Relaxed structures from a DFT study of randomly placed O atoms on C sites in TiC (Fm-3m); 5.8 per 100 lattice sites, or 12% of the C sites

They can include metastable forms, forms that only their symmetry keeps from distorting, and reference structures, such as a clean host or a free molecule. Many lattices were held, and may come from another functional. Learned potentials proposed many of the starting structures, and made any amorphous part.

A periodic cell (92 C, 12 O and 104 Ti atoms), relaxed in PBEsol with the lattice free:
208
Lattice="6.441 -8.5856 6.439 -10.7298 -6.4364 -0.0013 4.2937 -6.4414 -10.7341" pbc="T T T"
C -4.282 -15.03 -8.582
Ti -4.297 -12.881 -8.583
C -2.127 -12.886 -8.591
C -4.313 -10.732 -8.593
Ti -2.136 -10.736 -8.592
C 0 -10.732 -8.596
Ti 2.145 -10.721 -8.575
C -2.132 -8.579 -8.59
Ti -0.009 -8.623 -8.569
C 2.141 -8.579 -8.598
Ti 4.303 -8.596 -8.58
Ti 2.199 -6.442 -8.575
C 4.286 -6.423 -8.586
Ti -0.016 -12.874 -8.523
C -0.006 -12.891 -6.452
C 4.305 -12.893 -6.462
O -6.428 -10.734 -6.487
C 0 -8.578 -6.453
Ti -2.141 -17.164 -6.435
C -0.012 -17.182 -6.435
O -2.145 -15.067 -6.442
Ti -4.328 -15.027 -6.436
Ti 0.054 -15.016 -6.434
C 2.149 -15.027 -6.449
C -4.288 -12.88 -6.443
Ti 2.159 -12.875 -6.426
Ti 6.394 -12.881 -6.444
Ti -2.146 -12.84 -6.433
Ti -4.251 -10.725 -6.438
C -2.157 -10.744 -6.441
Ti 0.009 -10.731 -6.433
C 2.148 -10.731 -6.438
Ti 4.289 -10.719 -6.431
C 6.464 -10.738 -6.439
C -4.301 -8.592 -6.44
Ti -2.142 -8.592 -6.447
Ti 2.143 -8.597 -6.442
C 4.306 -8.581 -6.444
Ti 4.299 -6.491 -6.44
Ti -0.002 -6.448 -6.427
C 2.152 -6.43 -6.437
Ti 2.095 -4.285 -6.44
Ti -2.156 -6.446 -4.358
Ti 2.165 -6.439 -4.351
O -0.005 -19.319 -4.274
Ti 2.196 -19.314 -4.296
C -2.132 -17.185 -4.312
C 2.147 -17.182 -4.297
Ti 4.292 -17.169 -4.28
C 6.454 -17.175 -4.299
Ti 0.002 -17.121 -4.298
C -4.277 -15.029 -4.303
C -0.001 -15.037 -4.304
Ti 2.154 -15.016 -4.284
C 4.303 -15.029 -4.304
Ti 6.444 -15.036 -4.332
C 8.587 -15.022 -4.304
Ti -4.289 -12.879 -4.298
C -2.146 -12.888 -4.305
Ti 0.003 -12.88 -4.3
C 2.151 -12.881 -4.295
Ti 4.292 -12.874 -4.286
C 6.462 -12.891 -4.289
Ti -6.441 -10.729 -4.251
C -4.3 -10.73 -4.302
Ti -2.146 -10.735 -4.3
C 0 -10.73 -4.288
Ti 2.155 -10.739 -4.307
C 4.296 -10.735 -4.296
Ti 6.437 -10.723 -4.298
C -6.439 -8.593 -4.306
Ti -4.296 -8.591 -4.305
C -2.147 -8.577 -4.287
Ti 0.001 -8.597 -4.307
C 2.148 -8.578 -4.285
Ti 4.287 -8.591 -4.285
C -4.281 -6.436 -4.274
C -0.004 -6.437 -4.284
C 4.283 -6.432 -4.295
Ti -0.004 -4.277 -4.298
C 2.156 -4.301 -4.297
Ti -2.149 -15.012 -4.24
Ti 8.518 -12.888 -4.23
Ti 0.015 -6.419 -2.268
C -2.144 -15.026 -2.159
C 2.159 -15.025 -2.151
Ti 2.144 -12.875 -2.151
C 8.591 -12.889 -2.164
Ti 0 -10.759 -2.21
C -6.445 -10.741 -2.159
Ti -4.296 -10.742 -2.152
Ti 4.302 -10.731 -2.155
Ti -2.163 -8.638 -2.164
Ti 2.16 -8.64 -2.159
Ti -4.361 -6.439 -2.214
Ti 0.052 -2.141 -2.157
Ti 0.023 -19.309 -2.138
Ti -2.133 -17.161 -2.14
C 0.003 -17.19 -2.149
Ti 2.144 -17.169 -2.149
Ti -4.286 -15.026 -2.14
Ti 0.006 -15.013 -2.147
Ti 4.257 -15.026 -2.148
O 6.436 -15.031 -2.144
C -4.305 -12.873 -2.147
Ti -2.145 -12.876 -2.144
C 0.002 -12.866 -2.137
C 4.306 -12.884 -2.148
Ti 6.419 -12.831 -2.139
C -2.138 -10.717 -2.144
C 2.138 -10.721 -2.138
C 6.436 -10.742 -2.145
C -8.592 -8.594 -2.146
Ti -6.442 -8.578 -2.147
C -4.279 -8.565 -2.135
C -0.002 -8.561 -2.127
C 4.282 -8.575 -2.145
C -6.416 -6.437 -2.142
O -2.101 -6.395 -2.134
O 2.077 -6.434 -2.131
Ti 4.346 -6.447 -2.148
Ti -2.153 -4.283 -2.146
C -0.008 -4.316 -2.142
Ti 2.147 -4.245 -2.142
Ti 0.005 -8.59 -0.107
C -2.134 -17.181 -0.003
Ti 0.006 -17.116 0.002
C -4.29 -15.024 -0.002
Ti -2.156 -15.019 -0.002
C 0.008 -15.018 -0.004
Ti 2.15 -15.019 -0.011
C 4.301 -15.021 0.005
Ti -4.289 -12.88 -0.002
C -2.14 -12.867 -0.001
Ti 0.005 -12.922 -0.011
C 2.137 -12.867 0.002
Ti 4.297 -12.879 -0.012
C 6.452 -12.888 -0.014
Ti -6.438 -10.731 -0.012
C -4.281 -10.72 -0.004
Ti -2.192 -10.749 0.005
O 0.003 -10.661 0.02
Ti 2.192 -10.738 -0.006
C 4.282 -10.729 0.011
Ti 6.442 -10.72 -0.008
Ti -8.577 -8.585 0.002
C -6.43 -8.577 0.009
Ti -4.297 -8.63 -0.015
C -2.13 -8.56 -0.003
C 2.117 -8.574 -0.002
Ti 4.304 -8.585 -0.008
O -0.038 -6.494 0.007
C -8.576 -6.434 -0.001
Ti -6.489 -6.439 0.001
O -4.218 -6.44 -0.021
C 4.274 -6.44 0.006
C -6.443 -4.3 -0.001
C -2.144 -4.308 -0.015
C 2.139 -4.311 -0.01
Ti -4.288 -4.249 -0.003
Ti 0 -4.243 -0.005
C -0.007 -2.151 -0.007
Ti 0.008 -0.055 -0.002
Ti -2.158 -6.437 0.112
Ti 2.203 -6.437 0.059
Ti -2.152 -2.14 0.061
Ti -2.132 -17.163 2.131
Ti -4.288 -15.028 2.14
C -2.139 -15.024 2.145
Ti -0.012 -15.025 2.139
Ti -2.138 -12.888 2.131
C -0.002 -12.856 2.137
Ti 2.157 -12.875 2.136
C -2.124 -10.718 2.132
C 2.14 -10.721 2.148
Ti 4.312 -10.732 2.095
Ti -6.433 -8.576 2.096
C -4.282 -8.582 2.148
Ti -2.174 -8.604 2.149
O -0.001 -8.585 2.121
C -2.133 -6.443 2.119
C 2.14 -6.447 2.137
Ti 4.306 -6.436 2.108
C 0.001 -4.308 2.141
C -4.297 -12.873 2.167
C 4.293 -12.87 2.163
Ti -0.01 -10.799 2.201
C -6.433 -10.734 2.167
Ti -4.305 -10.73 2.152
C 6.429 -10.734 2.156
Ti 2.186 -8.594 2.154
C 4.282 -8.585 2.17
Ti 0.009 -6.364 2.213
Ti 2.159 -4.28 2.154
Ti -4.219 -12.882 4.236
C -4.304 -15.015 4.304
Ti -2.143 -15.027 4.285
C -2.164 -12.876 4.3
Ti 0.003 -12.89 4.299
C 2.169 -12.884 4.302
Ti -2.141 -10.733 4.304
C 0.013 -10.721 4.27
Ti 2.098 -10.73 4.287
O 4.294 -10.729 4.286
Ti -0.01 -8.586 4.342
C 2.162 -8.586 4.297
Ti 4.316 -8.593 4.297
O 4.309 -6.445 4.308

A periodic cell (92 C, 12 O and 104 Ti atoms), relaxed in PBEsol with the lattice free:
208
Lattice="-10.738 -0.001 -6.4365 -4.2993 8.5862 8.5901 4.3007 8.5866 -8.5898" pbc="T T T"
C -6.441 8.587 -12.881
Ti -4.288 8.595 -12.881
C -6.452 6.427 -10.733
Ti -8.52 6.496 -10.737
Ti -4.287 6.463 -10.734
Ti -6.42 8.602 -10.738
C -4.294 8.585 -10.733
Ti -2.146 8.583 -10.738
C 0.008 8.577 -10.741
Ti -8.566 10.74 -10.734
C -6.441 10.731 -10.732
Ti -4.297 10.737 -10.741
C -6.458 4.279 -8.606
C -8.612 6.436 -8.6
C -4.292 6.43 -8.585
Ti -2.156 6.442 -8.591
Ti -6.423 6.457 -8.573
Ti -8.526 8.593 -8.576
C -6.452 8.586 -8.584
Ti -4.293 8.595 -8.588
C -2.144 8.6 -8.572
Ti 0.002 8.6 -8.594
C 2.154 8.582 -8.588
C -8.607 10.725 -8.588
Ti -6.437 10.741 -8.592
C -4.285 10.738 -8.573
Ti -2.15 10.729 -8.641
Ti -8.569 12.892 -8.583
C -6.444 12.88 -8.583
Ti -8.517 4.296 -8.525
C -6.43 2.143 -6.457
C -8.597 4.293 -6.46
C -4.286 4.28 -6.451
Ti -2.21 4.288 -6.464
Ti 0.013 6.492 -6.517
Ti -2.162 8.541 -6.465
Ti 2.175 8.596 -6.458
Ti -4.346 10.73 -6.452
Ti 0.057 10.749 -6.461
Ti -2.154 12.94 -6.5
Ti -8.591 2.142 -6.412
Ti -10.733 4.288 -6.363
Ti -6.427 4.298 -6.416
Ti -8.572 6.442 -6.419
C -6.436 6.438 -6.443
Ti -4.313 6.448 -6.437
C 2.136 6.425 -6.433
C -2.127 6.452 -6.434
Ti -10.733 8.596 -6.393
C -8.593 8.585 -6.447
Ti -6.443 8.587 -6.433
C -4.283 8.592 -6.438
C -0.003 8.577 -6.426
Ti -8.581 10.733 -6.438
C -6.43 10.733 -6.438
C 2.142 10.733 -6.442
O -2.145 10.751 -6.367
Ti -10.72 12.886 -6.44
C -8.588 12.879 -6.435
Ti -6.452 12.882 -6.44
C -4.276 12.883 -6.419
Ti -8.588 15.027 -6.44
C -6.427 15.026 -6.429
Ti -10.729 17.158 -6.428
Ti 0.014 8.645 -4.361
Ti -10.733 2.143 -4.283
C -8.586 2.145 -4.292
Ti -6.442 2.149 -4.279
C -4.285 2.132 -4.301
C -10.743 4.294 -4.306
Ti -8.576 4.293 -4.281
C -6.444 4.287 -4.294
Ti -4.313 4.296 -4.284
C -2.133 4.292 -4.293
Ti -0.176 4.322 -4.317
O 2.109 4.29 -4.302
O 0.019 6.342 -4.293
Ti -10.73 6.439 -4.28
C -8.592 6.44 -4.29
Ti -6.438 6.44 -4.287
C -4.287 6.435 -4.294
Ti -2.208 6.446 -4.299
C -10.741 8.593 -4.299
Ti -8.581 8.574 -4.29
C -6.442 8.587 -4.293
Ti -4.317 8.581 -4.297
C -2.128 8.605 -4.284
C 2.133 8.564 -4.288
Ti -2.156 10.637 -4.283
Ti -10.724 10.726 -4.334
C -8.595 10.734 -4.274
Ti -6.453 10.721 -4.298
C -4.273 10.746 -4.289
C -0.024 10.707 -4.29
Ti -4.35 12.822 -4.285
C -10.755 12.87 -4.275
Ti -8.586 12.882 -4.301
C -6.422 12.886 -4.289
O -2.157 12.866 -4.283
Ti 0.041 12.885 -4.297
Ti -10.717 15.037 -4.3
C -8.577 15.024 -4.289
Ti -6.49 15.025 -4.288
O -4.269 15.015 -4.29
O 0.022 4.338 -2.258
C -2.13 2.151 -2.153
Ti -6.447 4.291 -2.151
Ti -8.592 6.422 -2.152
C -2.122 6.459 -2.153
O -0.013 8.534 -2.163
Ti -12.874 10.646 -2.156
Ti -8.534 10.726 -2.204
O -2.127 10.723 -2.202
C -0.015 12.857 -2.153
C -2.154 15.004 -2.161
C -6.44 2.146 -2.129
Ti -4.302 2.141 -2.141
Ti 0.006 2.077 -2.084
Ti -10.741 4.294 -2.146
C -8.592 4.296 -2.143
C -4.285 4.292 -2.144
Ti -2.209 4.285 -2.128
Ti -12.884 6.429 -2.144
C -6.442 6.438 -2.139
Ti -4.322 6.429 -2.141
C -10.739 6.452 -2.141
Ti -10.729 8.533 -2.145
Ti -2.224 8.52 -2.129
C -8.603 8.608 -2.136
Ti -6.451 8.579 -2.142
C -4.281 8.592 -2.14
C -6.455 10.729 -2.139
Ti -4.351 10.726 -2.138
O -10.79 10.752 -2.138
Ti 0.067 10.799 -2.131
Ti -10.666 12.939 -2.145
C -8.61 12.862 -2.131
Ti -6.456 12.889 -2.141
C -4.277 12.872 -2.138
Ti -2.152 12.957 -2.097
C -6.433 15.025 -2.147
Ti -4.309 15.038 -2.108
Ti 0.019 15.025 -2.135
Ti 0.022 6.457 -2.039
C -4.304 2.144 0.013
Ti -2.143 2.148 -0.003
C 0.005 2.159 -0.027
Ti -8.598 4.287 -0.012
C -6.445 4.285 0.027
Ti -4.303 4.289 0
C -2.134 4.295 -0.012
C -12.887 6.439 0.005
Ti -10.745 6.428 -0.002
C -8.596 6.449 0.015
Ti -6.446 6.443 -0.016
C -4.3 6.442 0.007
Ti -2.157 6.43 0.012
C 0.002 6.437 -0.026
Ti -8.597 8.542 -0.004
Ti -12.881 8.571 0.016
C -10.737 8.604 -0.004
C -6.456 8.589 0.006
Ti -4.304 8.567 -0.002
C -2.143 8.601 -0.02
C -12.877 10.748 -0.021
O -8.613 10.727 -0.005
Ti -6.415 10.733 0.007
C -4.301 10.742 0.016
Ti -2.149 10.728 0.024
C -0.006 10.723 -0.013
Ti -8.593 12.929 0.006
C -6.442 12.873 0.016
Ti -4.297 12.883 -0.046
C -2.156 12.874 0.003
C -4.297 15.019 0.011
Ti -2.133 15.041 0.006
C 0.003 15.029 -0.001
Ti -10.774 10.721 0.081
Ti -8.607 6.434 2.108
Ti -4.289 6.435 2.137
C -2.15 6.443 2.145
Ti -6.458 8.587 2.143
Ti -2.142 8.57 2.144
C -6.439 10.733 2.147
Ti -4.295 10.661 2.091
Ti -2.068 12.888 2.106
C -4.311 4.284 2.159
Ti -2.142 4.297 2.151
C -6.453 6.415 2.172
C -12.886 8.587 2.153
Ti -10.741 8.574 2.163
C -8.589 8.585 2.151
C -4.293 8.61 2.156
Ti -8.603 10.725 2.198
C -2.152 10.746 2.155
O -4.279 12.888 2.252
C -2.16 4.294 4.291
C -4.309 6.448 4.296
Ti -6.39 6.501 4.298
Ti -4.296 8.524 4.298
C -10.728 8.574 4.3
Ti -8.602 8.612 4.31
C -6.438 8.575 4.297
C -2.149 8.616 4.291
Ti -6.489 10.717 4.301
O -4.246 10.838 4.294
C -4.295 8.612 6.434
Ti -6.449 8.587 6.452

A periodic cell (92 C, 12 O and 104 Ti atoms), relaxed in PBEsol with the lattice free:
208
Lattice="0.0005 -8.5846 8.5901 -4.2952 8.5881 8.5934 -12.8741 -2.1439 -2.1459" pbc="T T T"
Ti -12.873 -4.243 0.01
C -12.878 -2.144 -0.009
Ti -10.739 -2.144 0
C -8.575 -2.144 0.003
Ti -8.638 -0.053 0.014
Ti -12.885 -0.01 0.05
Ti -4.231 -0.007 0.069
C -12.873 -4.297 2.144
C -8.574 -4.295 2.13
C -2.138 -2.162 2.149
C -6.438 -2.142 2.145
Ti -4.291 -2.147 2.149
C -12.865 0.013 2.143
C -8.578 0.016 2.124
C -4.302 -0.002 2.127
C -6.454 2.139 2.143
Ti -12.876 -6.431 2.188
Ti -10.733 -4.29 2.157
Ti -6.439 -4.304 2.185
Ti -12.878 -2.145 2.16
C -10.728 -2.129 2.156
Ti -8.581 -2.149 2.152
Ti -10.732 -0.047 2.17
Ti -6.434 0.002 2.199
Ti -2.135 0.007 2.164
C -15.006 2.149 2.154
Ti -12.927 2.149 2.165
Ti -8.529 2.153 2.2
Ti -4.285 2.154 2.161
C -12.878 -6.444 4.296
Ti -10.733 -6.436 4.29
C -8.587 -6.436 4.295
Ti -12.877 -4.282 4.287
C -10.729 -4.289 4.309
Ti -8.584 -4.281 4.297
C -6.438 -4.281 4.294
Ti -4.293 -4.286 4.301
C -2.138 -4.292 4.281
Ti -6.435 -2.152 4.258
C -12.879 -2.143 4.307
Ti -10.732 -2.146 4.283
C -8.576 -2.145 4.308
C -4.302 -2.145 4.306
Ti -2.14 -2.148 4.291
Ti -12.874 0.004 4.288
C -10.727 0.014 4.284
Ti -8.586 0 4.309
C -6.436 0.001 4.297
Ti -4.289 -0.003 4.305
C -2.146 0.002 4.295
C -12.87 2.15 4.297
Ti -10.734 2.146 4.328
C -4.299 2.148 4.303
Ti -2.15 2.142 4.3
Ti -15.021 2.156 4.295
C -8.585 2.152 4.285
Ti -6.423 2.158 4.277
C -15.025 4.295 4.301
C -10.732 4.289 4.291
Ti -8.575 4.294 4.298
C -6.44 4.286 4.308
Ti -4.29 4.295 4.298
O -12.882 -8.586 6.439
Ti -10.701 -8.603 6.416
Ti -12.897 -6.396 6.423
Ti -8.586 -6.431 6.39
Ti -4.288 -6.403 6.43
Ti -10.735 -4.28 6.394
Ti -6.437 -4.323 6.433
C -4.302 -4.295 6.439
Ti -2.145 -4.292 6.445
Ti -4.243 -2.15 6.439
Ti -12.879 -2.146 6.395
Ti -8.626 -2.14 6.429
O -6.441 -2.111 6.442
C -2.159 -2.144 6.445
Ti -10.743 0 6.44
C -8.562 0.002 6.439
Ti -6.44 -0.003 6.442
C -4.311 0.004 6.446
Ti -2.14 0 6.439
O -6.447 2.108 6.434
Ti -4.242 2.146 6.439
C -2.162 2.145 6.444
Ti -12.88 2.153 6.4
C -10.726 2.156 6.449
Ti -8.624 2.151 6.441
Ti -15.031 4.289 6.446
Ti -10.746 4.294 6.401
Ti -6.433 4.344 6.428
Ti -8.594 6.412 6.448
C -6.45 6.435 6.447
C -8.575 -8.576 6.457
C -10.731 -6.439 6.467
C -6.445 -6.438 6.462
C -2.154 -6.444 6.451
C -12.868 -4.29 6.462
C -8.582 -4.293 6.457
C -10.725 -2.152 6.468
C -15.011 -2.143 6.457
Ti -15.015 0.006 6.452
C -12.873 0.006 6.466
C -15.018 2.152 6.465
C -12.865 4.291 6.464
C -8.584 4.299 6.454
C -4.305 4.288 6.458
C -10.727 6.445 6.459
Ti -10.794 -6.514 8.504
Ti -4.299 4.29 8.542
C -10.723 -8.559 8.586
O -6.44 -8.596 8.574
C -2.166 -8.582 8.583
C -4.307 -6.454 8.583
C -12.85 -6.425 8.587
O -8.619 -6.425 8.615
Ti -6.37 -6.393 8.59
Ti -2.178 -6.433 8.586
C -14.996 -4.281 8.593
Ti -12.931 -4.337 8.603
O -10.717 -4.324 8.614
C -6.452 -4.298 8.584
Ti -4.291 -4.268 8.598
C -2.139 -4.302 8.59
Ti -8.531 -4.233 8.596
C -8.588 -2.158 8.585
Ti -15.064 -2.148 8.594
O -12.854 -2.123 8.592
Ti -10.679 -2.079 8.603
Ti -6.424 -2.137 8.645
C -4.301 -2.146 8.583
Ti -2.149 -2.135 8.589
C -15.005 0.014 8.594
Ti -12.876 -0.006 8.593
C -10.737 0.003 8.592
Ti -8.565 -0.002 8.589
C -6.438 0.002 8.578
Ti -4.297 -0.002 8.582
O -12.892 2.128 8.59
Ti -10.68 2.092 8.6
Ti -6.429 2.145 8.646
Ti -15.035 2.164 8.599
C -8.598 2.156 8.585
C -4.304 2.16 8.595
C -15.011 4.284 8.595
O -10.747 4.316 8.594
Ti -8.541 4.28 8.586
C -6.449 4.287 8.591
Ti -12.933 4.362 8.597
Ti -10.73 6.444 8.587
Ti -6.43 6.44 8.597
C -4.298 6.443 8.604
C -8.611 6.451 8.59
Ti -4.288 8.555 8.598
O -10.699 -6.411 10.705
C -2.139 -6.436 10.733
Ti -15.032 -4.281 10.749
C -12.857 -4.29 10.725
C -8.596 -4.302 10.731
C -4.29 -4.29 10.739
Ti -2.16 -4.303 10.737
C -10.735 -2.159 10.722
C -15.013 -2.142 10.733
C -6.438 -2.143 10.733
Ti -4.289 -2.148 10.749
Ti -15.021 0.01 10.735
C -12.876 0.005 10.727
Ti -10.736 0.004 10.745
Ti -6.436 -0.006 10.746
C -4.28 0.015 10.747
Ti -8.591 2.145 10.745
Ti -4.299 2.104 10.749
C -15.021 2.152 10.726
C -10.737 2.159 10.722
C -6.428 2.158 10.73
C -8.582 4.297 10.732
O -4.249 4.293 10.743
Ti -6.42 -4.279 10.752
Ti -10.726 -4.227 10.795
Ti -12.885 -2.139 10.795
Ti -8.574 -2.135 10.757
C -8.58 0.003 10.757
Ti -12.875 2.158 10.792
Ti -6.483 4.304 10.756
Ti -8.581 0.003 12.839
Ti -12.884 -4.286 12.887
Ti -15.027 -2.144 12.893
C -12.879 -2.142 12.879
Ti -10.727 -2.132 12.898
C -8.588 -2.135 12.892
Ti -6.437 -2.136 12.889
C -4.287 -2.141 12.889
C -15.032 0.007 12.903
Ti -12.886 0.001 12.877
C -10.729 0.004 12.908
C -6.449 0.002 12.899
Ti -4.291 -0.003 12.885
Ti -10.727 2.145 12.884
C -8.59 2.142 12.897
Ti -6.442 2.148 12.886
C -4.293 2.158 12.889
C -15.033 -2.129 15.036
Ti -12.881 -2.148 15.025
Ti -4.288 -2.142 15.028
Ti -10.793 0.011 14.973
Ti -6.398 0.002 15.031
C -4.311 0.011 15.045
Ti -4.295 2.149 14.998
O -8.611 0.002 15.06
